Relaxed surfaces of ZnO (P63mc)

Miller indices refer to the conventional cell with roughly a = 3.2 Å, c = 5.2 Å. A slab's termination, or an adsorbate's site, needn't be the most stable one. Unless it was free, the lattice is the bulk crystal's, which may come from another functional.

A (10-10) slab (12 O and 12 Zn atoms), relaxed in r2SCAN:
24
Lattice="3.2407 0 0 0 5.216 0 0 0 28.908" pbc="T T F"
O 1.62 1.991 7.014
Zn 1.62 0.176 7.333
Zn 0 2.602 7.819
O 0 4.574 7.944
O 0 1.965 9.776
Zn 0 0.002 9.861
Zn 1.62 2.579 10.693
O 1.62 4.564 10.739
O 1.62 1.961 12.579
Zn 1.62 5.2 12.612
Zn 0 2.588 13.505
O 0 4.567 13.531
O 0 1.959 15.377
Zn 0 5.196 15.403
Zn 1.62 2.592 16.296
O 1.62 4.569 16.329
O 1.62 1.956 18.169
Zn 1.62 5.187 18.215
Zn 0 2.61 19.047
O 0 4.573 19.132
O 0 1.965 20.964
Zn 0 5.21 21.089
Zn 1.62 2.784 21.575
O 1.62 4.599 21.894

A (10-14) slab (18 O and 18 Zn atoms), relaxed in r2SCAN with the first 14 atoms held:
36
Lattice="3.2407 0 0 0 12.3786 0 0 0 24.1891" pbc="T T F"
O 0 12.018 10.124
O 1.62 4.98 10.518
Zn 0 6.093 10.691
Zn 1.62 11.433 11.085
O 1.62 9.473 11.306
O 0 2.435 11.7
Zn 1.62 3.547 11.874
Zn 0 8.888 12.268
O 0 6.928 12.489
O 1.62 12.269 12.883
Zn 0 1.002 13.056
Zn 1.62 6.343 13.451
O 1.62 4.383 13.671
O 0 9.723 14.066
O 0 0.323 6.953
Zn 1.62 1.071 7.331
O 0 4.657 7.668
Zn 0 6.385 8.031
O 1.62 10.128 8.101
Zn 0 11.134 8.14
Zn 1.62 4.05 8.663
O 1.621 2.178 8.968
O 0 7.622 9.323
Zn 1.62 8.871 9.463
Zn 0 1.552 9.933
Zn 1.619 10.82 14.291
Zn 3.239 3.819 14.698
O 3.158 1.865 14.886
O 1.635 7.221 15.23
Zn 0.015 8.322 15.513
Zn 1.476 1.024 15.575
O 1.929 11.696 16.02
O 0.011 4.725 16.425
Zn 1.63 5.633 16.355
Zn 1.64 10.171 17.112
O 0.034 9.229 17.231

A (11-20) slab (14 O and 14 Zn atoms), relaxed in r2SCAN:
28
Lattice="5.216 0 0 0 5.613 0 0 0 23.662" pbc="T T F"
O 4.562 1.834 6.963
O 1.954 3.779 6.963
Zn 2.731 2.087 7.201
Zn 0.123 3.526 7.201
Zn 5.197 0.899 8.541
Zn 2.589 4.714 8.541
O 1.96 0.959 8.588
O 4.568 4.654 8.588
Zn 2.593 1.886 10.228
O 4.575 1.853 10.199
Zn 5.201 3.727 10.228
O 1.967 3.76 10.199
O 1.961 0.941 11.831
Zn 5.193 0.932 11.831
Zn 2.585 4.681 11.831
O 4.569 4.672 11.831
Zn 2.593 1.886 13.434
Zn 5.201 3.727 13.434
O 4.575 1.853 13.463
O 1.967 3.76 13.463
Zn 5.197 0.899 15.121
O 1.96 0.959 15.074
Zn 2.589 4.714 15.121
O 4.568 4.654 15.074
Zn 2.731 2.087 16.461
Zn 0.123 3.526 16.461
O 4.562 1.834 16.699
O 1.954 3.779 16.699

A (21-30) slab (20 O and 20 Zn atoms), relaxed in r2SCAN:
40
Lattice="5.216 0 0 0 8.574 0 0 0 23.8404" pbc="T T F"
O 1.957 6.716 6.946
Zn 0.133 6.52 7.238
O 4.559 4.828 7.356
Zn 2.728 5.12 7.546
O 1.961 1.24 8.02
Zn 2.581 8.019 8.241
Zn 0.137 1.095 8.336
O 4.561 7.924 8.348
Zn 5.202 4.226 9.084
O 1.96 4.275 9.119
Zn 2.589 2.424 9.385
O 4.56 2.411 9.477
O 1.965 7.347 10.1
Zn 5.203 7.298 10.168
Zn 2.587 5.526 10.528
O 4.571 5.476 10.523
O 1.958 1.837 11.196
Zn 5.2 1.832 11.271
Zn 2.58 8.567 11.52
O 4.568 8.554 11.543
O 1.96 4.919 12.298
Zn 5.188 4.906 12.32
Zn 2.592 3.067 12.57
O 4.566 3.062 12.644
Zn 5.195 7.947 13.312
O 1.963 7.998 13.317
O 4.573 6.127 13.74
Zn 2.595 6.176 13.673
O 1.952 2.488 14.363
Zn 5.197 2.476 14.455
O 4.568 0.624 14.721
Zn 2.594 0.674 14.756
Zn 2.745 3.804 15.504
O 1.953 5.55 15.493
Zn 5.189 5.455 15.6
O 4.569 3.659 15.82
Zn 0.12 8.354 16.295
O 1.951 0.072 16.484
Zn 2.741 6.953 16.602
O 4.565 6.757 16.894
